Relaxed crystal structures

Cu2TiSeO6 (P6322), relaxed in r2SCAN+rVV10:
{"group": "P6_322", "cell": {"a": 5.073, "c": 9.887}, "sites": [["Cu", "4f", "1/3", "2/3", 0.5949], ["Ti", "2c", "1/3", "2/3", 0.25], ["Se", "2b", 0, 0, 0.25], ["O", "12i", 0.0307, 0.3165, 0.1445]]}

Cu2TiSeO6 (P-1), relaxed in r2SCAN+rVV10:
{"group": "P-1", "cell": {"a": 5.306, "b": 4.831, "c": 11.021, "alpha": 74.8, "beta": 97.36, "gamma": 120.65}, "sites": [["Ti", "2i", 0.3175, 0.6419, 0.0229], ["Cu", "2i", 0.5559, 0.1596, 0.2427], ["Cu", "2i", 0.9313, 0.8805, 0.2047], ["Se", "2i", 0.1706, 0.3971, 0.4023], ["O", "2i", 0.9743, 0.272, 0.0918], ["O", "2i", 0.6304, 0.5641, 0.1109], ["O", "2i", 0.3776, 0.955, 0.1046], ["O", "2i", 0.9008, 0.4799, 0.3219], ["O", "2i", 0.1892, 0.1476, 0.3231], ["O", "2i", 0.4897, 0.7579, 0.3631]]}

Cu2TiSeO6 (P-1), relaxed in r2SCAN+rVV10:
{"group": "P-1", "cell": {"a": 5.618, "b": 6.279, "c": 7.98, "alpha": 85.85, "beta": 99.99, "gamma": 117.22}, "sites": [["Ti", "2i", 0.7572, 0.1487, 0.1391], ["Cu", "2i", 0.2191, 0.6344, 0.1819], ["Cu", "2i", 0.7186, 0.6279, 0.1462], ["Se", "2i", 0.3194, 0.1863, 0.3898], ["O", "2i", 0.9864, 0.2419, -0.0147], ["O", "2i", 0.4802, 0.1938, -0.0586], ["O", "2i", 0.4416, 1.0359, 0.2932], ["O", "2i", 0.426, 0.4634, 0.2871], ["O", "2i", 0.9795, 1.0387, 0.3044], ["O", "2i", 0.8841, 0.4395, 0.2528]]}

Cu2TiSeO6 (Pbcm), relaxed in r2SCAN+rVV10:
{"group": "Pbcm", "cell": {"a": 10.941, "b": 7.416, "c": 5.901}, "sites": [["Ti", "4d", -0.0023, 0.4877, 0.25], ["Cu", "4c", 0.1943, 0.25, 0], ["Cu", "4c", 0.2307, 0.75, 0], ["Se", "4d", 0.4091, 0.4594, 0.25], ["O", "4d", 0.0731, 0.2494, 0.25], ["O", "8e", 0.107, 0.5668, 0.0011], ["O", "4d", 0.3079, 0.2723, 0.25], ["O", "8e", 0.3581, 0.5736, 0.0223]]}

Cu2TiSeO6 (P-1), relaxed in r2SCAN+rVV10:
{"group": "P-1", "cell": {"a": 5.393, "b": 4.842, "c": 10.628, "alpha": 101.49, "beta": 92.83, "gamma": 116.74}, "sites": [["Ti", "2i", 0.2918, 0.6458, 0.0003], ["Cu", "2i", 0.7738, 0.0503, 0.2304], ["Cu", "2i", 0.3894, 0.3579, 0.2322], ["Se", "2i", 0.1398, 0.8006, 0.4042], ["O", "2i", 0.0269, 0.3577, 0.0795], ["O", "2i", 0.6094, 0.6268, 0.12], ["O", "2i", 0.4739, 0.0593, 0.1201], ["O", "2i", 0.4006, 0.7313, 0.3489], ["O", "2i", 0.1057, 0.0377, 0.3047], ["O", "2i", 0.8401, 0.4497, 0.349]]}

Mg2TiO3(SeO3) (P-1), no spin, relaxed in r2SCAN+rVV10:
{"group": "P-1", "cell": {"a": 5.184, "b": 4.934, "c": 10.819, "alpha": 97.21, "beta": 93.76, "gamma": 118.45}, "sites": [["Ti", "2i", 0.3112, 0.6556, 0.0005], ["Mg", "2i", 0.759, 0.0622, 0.2249], ["Mg", "2i", 0.4, 0.3822, 0.2267], ["Se", "2i", 0.1354, 0.7997, 0.3946], ["O", "2i", 0.0328, 0.3741, 0.097], ["O", "2i", 0.6357, 0.6549, 0.1088], ["O", "2i", 0.439, 0.0567, 0.1089], ["O", "2i", 0.4129, 0.7677, 0.3299], ["O", "2i", 0.1103, 0.0772, 0.3214], ["O", "2i", 0.8136, 0.4672, 0.3303]]}

Mg2TiO3(SeO3) (R-3), no spin, relaxed in r2SCAN+rVV10:
{"group": "R-3", "cell": {"a": 5.017, "c": 31.863}, "sites": [["Mg", "6c", 0, 0, 0.067], ["Mg", "6c", 0, 0, 0.4128], ["Ti", "6c", 0, 0, 0.3231], ["Se", "6c", 0, 0, 0.2021], ["O", "18f", 0.015, 0.315, 0.3682], ["O", "18f", 0.0148, 0.6983, 0.7753]]}

Cu2TiSeO6 (P-1), relaxed in r2SCAN+rVV10:
{"group": "P-1", "cell": {"a": 5.49, "b": 6.724, "c": 7.27, "alpha": 114.9, "beta": 89.37, "gamma": 78.2}, "sites": [["Ti", "2i", 0.2477, 0.0459, 0.4554], ["Cu", "2i", 0.1732, 0.2713, 0.9031], ["Cu", "2i", 0.1515, 0.5513, 0.3717], ["Se", "2i", 0.6846, 0.2289, 0.1257], ["O", "2i", 0.6673, 0.2751, 0.3674], ["O", "2i", 0.8878, 0.3909, 0.1116], ["O", "2i", 0.3878, 0.3861, 0.1223], ["O", "2i", 0.1534, 0.2866, 0.4139], ["O", "2i", 0.9542, 0.1708, 0.6801], ["O", "2i", 0.4418, 0.132, 0.6871]]}

Cu2TiSeO6 (P-1), relaxed in r2SCAN+rVV10:
{"group": "P-1", "cell": {"a": 5.354, "b": 4.984, "c": 10.697, "alpha": 95.63, "beta": 91.74, "gamma": 120.81}, "sites": [["Cu", "2i", 0.3025, 0.6323, -0.0002], ["Ti", "2i", 0.7546, 0.1075, 0.2058], ["Cu", "2i", 0.3982, 0.422, 0.2312], ["Se", "2i", 0.1465, 0.8303, 0.4004], ["O", "2i", 0.0133, 0.3709, 0.1072], ["O", "2i", 0.6335, 0.716, 0.1209], ["O", "2i", 0.4515, 0.1241, 0.1279], ["O", "2i", 0.4228, 0.8041, 0.3327], ["O", "2i", 0.0944, 0.0837, 0.3166], ["O", "2i", 0.8445, 0.4737, 0.352]]}

Cu2TiSeO6 (C2/c), relaxed in r2SCAN+rVV10:
{"group": "C2/c", "cell": {"a": 9.578, "b": 4.847, "c": 21.978, "beta": 104.84}, "sites": [["Ti", "8f", 0.1463, 0.5001, -0.0001], ["Cu", "8f", 0.2197, 0.0648, 0.1122], ["Cu", "8f", 0.9116, 0.0644, 0.1125], ["Se", "8f", 0.1147, 0.555, 0.196], ["O", "8f", 0.0227, 0.3101, 0.0386], ["O", "8f", 0.3192, 0.2715, 0.0582], ["O", "8f", 0.749, 0.2715, 0.0582], ["O", "8f", 0.0885, 0.86, 0.1506], ["O", "8f", 0.2394, 0.3839, 0.168], ["O", "8f", 0.9573, 0.3835, 0.168]]}

Cu2TiSeO6 (C2/m), relaxed in r2SCAN+rVV10:
{"group": "C2/m", "cell": {"a": 4.854, "b": 9.549, "c": 11.04, "beta": 98.94}, "sites": [["Ti", "4g", 0, 0.3534, 0], ["Cu", "8j", 0.1417, 0.1545, 0.2192], ["Se", "4i", 0.6892, 0, 0.3813], ["O", "4i", 0.3372, 0, 0.0754], ["O", "8j", 0.3116, 0.2851, 0.1134], ["O", "4i", 0.9608, 0, 0.2925], ["O", "8j", 0.4978, 0.1414, 0.3283]]}

Cu2TiSeO6 (P-1), relaxed in r2SCAN+rVV10:
{"group": "P-1", "cell": {"a": 5.221, "b": 4.814, "c": 21.201, "alpha": 89.14, "beta": 94.04, "gamma": 116.82}, "sites": [["Cu", "2i", 0.3113, 0.1654, 0.013], ["Cu", "2i", 0.6524, 0.4073, 0.2274], ["Cu", "2i", 1.029, 0.0956, 0.2225], ["Cu", "2i", 0.3132, 0.6719, 0.5064], ["Ti", "2i", 0.5877, 0.8002, 0.1159], ["Ti", "2i", 0.9758, 0.4879, 0.1048], ["Se", "2i", 0.3591, 0.7441, 0.3108], ["Se", "2i", 1.0463, 1.0541, 0.4102], ["O", "2i", 0.2757, 0.8374, 0.0688], ["O", "2i", 0.886, 0.1315, 0.0572], ["O", "2i", 0.6427, 0.5297, 0.0545], ["O", "2i", 0.2948, 0.4866, 0.1541], ["O", "2i", 0.8873, 0.7312, 0.1685], ["O", "2i", 0.7303, 0.1618, 0.169], ["O", "2i", 0.3485, 1.0476, 0.2653], ["O", "2i", 0.6462, 0.7169, 0.2843], ["O", "2i", 1.0652, 0.4255, 0.2809], ["O", "2i", 1.0443, 0.7316, 0.4455], ["O", "2i", 0.3428, 0.3579, 0.4512], ["O", "2i", 0.7469, 0.069, 0.4327]]}
